Relaxed surfaces of W3Nb6N36Si18Cs (P-6m2)

Miller indices refer to the conventional cell with roughly a = 8.8 Å, c = 13.0 Å. A slab's termination, or an adsorbate's site, needn't be the most stable one. Unless it was free, the lattice is the bulk crystal's, which may come from another functional.

A (0001) slab with O added as an adsorbate (2 Cs, 72 N, 12 Nb, 1 O, 36 Si and 6 W atoms), relaxed in RPBE with the first 73 atoms held:
129
Lattice="8.8868 0 0 0 15.3924 0 0 0 29.838" pbc="T T F"
Cs 0 15.388 7.321
N 1.475 0.85 10.129
N 7.413 0.85 10.129
N 4.444 0.851 10.133
N 0 3.407 10.133
N 2.958 3.417 10.129
N 5.929 3.417 10.129
N 1.483 5.983 10.127
N 4.444 5.98 10.125
N 7.404 5.983 10.127
N 0 8.548 10.131
N 2.959 8.555 10.128
N 5.928 8.555 10.128
N 1.483 11.124 10.135
N 4.444 11.12 10.135
N 7.404 11.124 10.135
N 0 13.692 10.131
N 2.955 13.69 10.14
N 5.932 13.69 10.14
Si 0 6.838 10.648
Si 2.964 6.842 10.643
Si 5.923 6.842 10.643
Si 4.444 9.404 10.647
Si 0 1.718 10.703
Si 2.969 1.716 10.669
Si 5.918 1.716 10.669
Si 1.481 4.279 10.657
Si 4.444 4.275 10.651
Si 7.406 4.279 10.657
Si 1.479 9.405 10.652
Si 7.408 9.405 10.652
Si 0 11.962 10.67
Si 2.965 11.97 10.666
Si 5.922 11.97 10.666
Si 1.488 14.534 10.707
Si 4.444 14.537 10.675
Si 7.4 14.534 10.707
N 0 1.668 12.427
N 2.989 1.722 12.409
N 5.898 1.722 12.409
N 4.444 4.234 12.397
N 1.448 4.288 12.401
N 7.44 4.288 12.401
N 0 6.802 12.396
N 2.992 6.858 12.39
N 5.895 6.858 12.39
N 1.448 9.429 12.4
N 4.444 9.375 12.394
N 7.439 9.429 12.4
N 0 11.944 12.411
N 2.993 11.996 12.41
N 5.894 11.996 12.41
N 4.444 14.502 12.416
N 1.447 14.557 12.431
N 7.44 14.557 12.431
W 4.444 7.696 13.641
W 0 0 13.697
Nb 2.965 0.001 13.684
Nb 5.923 0.001 13.684
Nb 1.484 2.566 13.677
W 4.444 2.565 13.67
Nb 7.404 2.566 13.677
W 0 5.131 13.662
Nb 2.963 5.128 13.655
Nb 5.925 5.128 13.655
Nb 1.479 7.698 13.654
Nb 7.408 7.698 13.654
W 0 10.262 13.668
Nb 2.96 10.263 13.661
Nb 5.927 10.263 13.661
Nb 1.481 12.824 13.683
W 4.444 12.827 13.676
Nb 7.406 12.824 13.683
N 7.481 9.442 14.751
N -0.001 1.676 14.941
N 2.999 1.732 14.934
N 5.892 1.73 14.935
N 4.443 4.242 14.918
N 1.447 4.296 14.92
N 7.434 4.303 14.925
N 0.012 6.806 14.92
N 2.994 6.86 14.907
N 5.883 6.869 14.911
N 1.457 9.412 14.926
N 4.447 9.355 14.908
N 8.884 11.94 14.941
N 2.994 11.975 14.937
N 5.896 11.994 14.936
N 4.441 14.495 14.936
N 1.451 14.553 14.943
N 7.436 14.552 14.944
Si 2.963 1.71 16.689
Si 5.921 1.711 16.69
Si 8.885 1.709 16.695
Si 1.475 4.284 16.676
Si 4.441 4.278 16.673
Si 7.405 4.287 16.68
Si 2.958 6.845 16.661
Si 5.925 6.871 16.672
Si 8.873 6.873 16.687
Si 1.445 9.4 16.689
Si 4.464 9.391 16.663
Si 5.944 11.941 16.701
Si 8.866 11.939 16.706
Si 2.962 11.96 16.691
Si 1.475 14.528 16.698
Si 4.445 14.524 16.692
Si 7.407 14.529 16.701
N 4.442 0.848 17.197
N 1.483 0.854 17.2
N 7.401 0.856 17.202
N 2.957 3.426 17.187
N 5.924 3.428 17.19
N 8.883 3.425 17.192
N 1.479 5.994 17.175
N 4.44 5.987 17.178
N 7.396 6 17.182
N 0.003 8.545 17.245
N 2.958 8.553 17.178
N 1.481 11.108 17.199
N 4.446 11.095 17.198
N 7.402 11.118 17.25
N 2.96 13.672 17.201
N 5.925 13.672 17.195
N 8.886 13.669 17.199
N 5.889 8.535 17.257
Si 7.404 9.401 17.908
O 7.323 9.369 19.484
Cs 4.957 8.688 20.555

A (0001) slab with O added as an adsorbate (2 Cs, 72 N, 12 Nb, 1 O, 36 Si and 6 W atoms), relaxed in RPBE with the first 73 atoms held:
129
Lattice="8.8868 0 0 0 15.3924 0 0 0 29.838" pbc="T T F"
Cs 0 15.388 7.321
N 1.475 0.85 10.129
N 7.413 0.85 10.129
N 4.444 0.851 10.133
N 0 3.407 10.133
N 2.958 3.417 10.129
N 5.929 3.417 10.129
N 1.483 5.983 10.127
N 4.444 5.98 10.125
N 7.404 5.983 10.127
N 0 8.548 10.131
N 2.959 8.555 10.128
N 5.928 8.555 10.128
N 1.483 11.124 10.135
N 4.444 11.12 10.135
N 7.404 11.124 10.135
N 0 13.692 10.131
N 2.955 13.69 10.14
N 5.932 13.69 10.14
Si 0 6.838 10.648
Si 2.964 6.842 10.643
Si 5.923 6.842 10.643
Si 4.444 9.404 10.647
Si 0 1.718 10.703
Si 2.969 1.716 10.669
Si 5.918 1.716 10.669
Si 1.481 4.279 10.657
Si 4.444 4.275 10.651
Si 7.406 4.279 10.657
Si 1.479 9.405 10.652
Si 7.408 9.405 10.652
Si 0 11.962 10.67
Si 2.965 11.97 10.666
Si 5.922 11.97 10.666
Si 1.488 14.534 10.707
Si 4.444 14.537 10.675
Si 7.4 14.534 10.707
N 0 1.668 12.427
N 2.989 1.722 12.409
N 5.898 1.722 12.409
N 4.444 4.234 12.397
N 1.448 4.288 12.401
N 7.44 4.288 12.401
N 0 6.802 12.396
N 2.992 6.858 12.39
N 5.895 6.858 12.39
N 1.448 9.429 12.4
N 4.444 9.375 12.394
N 7.439 9.429 12.4
N 0 11.944 12.411
N 2.993 11.996 12.41
N 5.894 11.996 12.41
N 4.444 14.502 12.416
N 1.447 14.557 12.431
N 7.44 14.557 12.431
W 4.444 7.696 13.641
W 0 0 13.697
Nb 2.965 0.001 13.684
Nb 5.923 0.001 13.684
Nb 1.484 2.566 13.677
W 4.444 2.565 13.67
Nb 7.404 2.566 13.677
W 0 5.131 13.662
Nb 2.963 5.128 13.655
Nb 5.925 5.128 13.655
Nb 1.479 7.698 13.654
Nb 7.408 7.698 13.654
W 0 10.262 13.668
Nb 2.96 10.263 13.661
Nb 5.927 10.263 13.661
Nb 1.481 12.824 13.683
W 4.444 12.827 13.676
Nb 7.406 12.824 13.683
N 0.002 6.753 14.746
N 0.001 1.686 14.944
N 2.997 1.732 14.934
N 5.89 1.731 14.933
N 4.443 4.244 14.917
N 1.463 4.297 14.925
N 7.426 4.298 14.93
N 3.002 6.852 14.901
N 5.885 6.85 14.91
N 1.441 9.421 14.928
N 4.442 9.364 14.916
N 7.446 9.422 14.926
N 0 11.931 14.935
N 2.997 11.985 14.929
N 5.889 11.985 14.93
N 4.444 14.495 14.938
N 1.45 14.556 14.945
N 7.438 14.556 14.945
Si 0.001 1.721 16.697
Si 2.965 1.719 16.688
Si 5.925 1.722 16.688
Si 1.471 4.312 16.682
Si 4.447 4.28 16.671
Si 7.421 4.318 16.695
Si 2.94 6.838 16.653
Si 5.952 6.84 16.677
Si 1.453 9.382 16.695
Si 4.444 9.396 16.671
Si 7.428 9.384 16.695
Si 0 11.964 16.693
Si 2.962 11.965 16.685
Si 5.924 11.965 16.686
Si 1.48 14.539 16.699
Si 4.444 14.534 16.694
Si 7.408 14.54 16.699
N 1.485 0.863 17.204
N 4.445 0.856 17.197
N 7.404 0.863 17.202
N 0.004 3.435 17.198
N 2.96 3.433 17.192
N 5.93 3.433 17.185
N 1.51 5.987 17.239
N 4.441 5.992 17.173
N 7.394 5.996 17.242
N 2.956 8.542 17.186
N 5.928 8.549 17.181
N 1.485 11.111 17.187
N 4.442 11.104 17.189
N 7.401 11.113 17.186
N 0 13.677 17.204
N 2.961 13.679 17.2
N 5.927 13.68 17.2
N 8.883 8.567 17.258
Si 8.882 6.85 17.905
O 0.087 6.799 19.479
Cs 2.459 6.136 20.549

A (0001) slab (2 Cs, 72 N, 12 Nb, 36 Si and 6 W atoms), relaxed in RPBE with the first 73 atoms held:
128
Lattice="8.8868 0 0 0 15.3924 0 0 0 29.838" pbc="T T F"
Cs 0 15.388 7.321
N 1.475 0.85 10.129
N 7.413 0.85 10.129
N 4.444 0.851 10.133
N 0 3.407 10.133
N 2.958 3.417 10.129
N 5.929 3.417 10.129
N 1.483 5.983 10.127
N 4.444 5.98 10.125
N 7.404 5.983 10.127
N 0 8.548 10.131
N 2.959 8.555 10.128
N 5.928 8.555 10.128
N 1.483 11.124 10.135
N 4.444 11.12 10.135
N 7.404 11.124 10.135
N 0 13.692 10.131
N 2.955 13.69 10.14
N 5.932 13.69 10.14
Si 0 6.838 10.648
Si 2.964 6.842 10.643
Si 5.923 6.842 10.643
Si 4.444 9.404 10.647
Si 0 1.718 10.703
Si 2.969 1.716 10.669
Si 5.918 1.716 10.669
Si 1.481 4.279 10.657
Si 4.444 4.275 10.651
Si 7.406 4.279 10.657
Si 1.479 9.405 10.652
Si 7.408 9.405 10.652
Si 0 11.962 10.67
Si 2.965 11.97 10.666
Si 5.922 11.97 10.666
Si 1.488 14.534 10.707
Si 4.444 14.537 10.675
Si 7.4 14.534 10.707
N 0 1.668 12.427
N 2.989 1.722 12.409
N 5.898 1.722 12.409
N 4.444 4.234 12.397
N 1.448 4.288 12.401
N 7.44 4.288 12.401
N 0 6.802 12.396
N 2.992 6.858 12.39
N 5.895 6.858 12.39
N 1.448 9.429 12.4
N 4.444 9.375 12.394
N 7.439 9.429 12.4
N 0 11.944 12.411
N 2.993 11.996 12.41
N 5.894 11.996 12.41
N 4.444 14.502 12.416
N 1.447 14.557 12.431
N 7.44 14.557 12.431
W 4.444 7.696 13.641
W 0 0 13.697
Nb 2.965 0.001 13.684
Nb 5.923 0.001 13.684
Nb 1.484 2.566 13.677
W 4.444 2.565 13.67
Nb 7.404 2.566 13.677
W 0 5.131 13.662
Nb 2.963 5.128 13.655
Nb 5.925 5.128 13.655
Nb 1.479 7.698 13.654
Nb 7.408 7.698 13.654
W 0 10.262 13.668
Nb 2.96 10.263 13.661
Nb 5.927 10.263 13.661
Nb 1.481 12.824 13.683
W 4.444 12.827 13.676
Nb 7.406 12.824 13.683
N 0 1.679 14.944
N 2.996 1.733 14.939
N 5.892 1.733 14.939
N 4.444 4.248 14.927
N 1.451 4.3 14.928
N 7.437 4.3 14.928
N 0 6.806 14.923
N 2.997 6.861 14.907
N 5.89 6.861 14.907
N 1.454 9.418 14.93
N 4.444 9.364 14.911
N 7.433 9.418 14.93
N 0 11.931 14.941
N 2.997 11.984 14.937
N 5.89 11.984 14.937
N 4.444 14.498 14.943
N 1.452 14.554 14.948
N 7.436 14.554 14.948
Si 2.956 6.838 16.63
Si 5.931 6.839 16.631
Si 4.444 9.414 16.635
Si 0 1.708 16.691
Si 2.965 1.71 16.687
Si 5.923 1.71 16.686
Si 1.479 4.274 16.672
Si 4.444 4.266 16.668
Si 7.408 4.274 16.672
Si 0 6.842 16.663
Si 1.475 9.412 16.669
Si 7.412 9.413 16.67
Si 0 11.972 16.687
Si 2.963 11.975 16.682
Si 5.925 11.975 16.681
Si 1.48 14.538 16.696
Si 4.444 14.534 16.691
Si 7.407 14.538 16.696
N 1.485 0.859 17.211
N 4.444 0.853 17.208
N 7.402 0.859 17.211
N 0 3.425 17.204
N 2.961 3.429 17.204
N 5.926 3.429 17.204
N 1.489 5.994 17.198
N 4.444 5.995 17.206
N 7.398 5.994 17.198
N 0 8.547 17.206
N 2.969 8.546 17.21
N 5.918 8.546 17.209
N 1.486 11.113 17.209
N 4.444 11.103 17.206
N 7.402 11.113 17.209
N 0 13.677 17.214
N 2.961 13.679 17.211
N 5.926 13.679 17.211
Cs 4.442 7.645 20.015
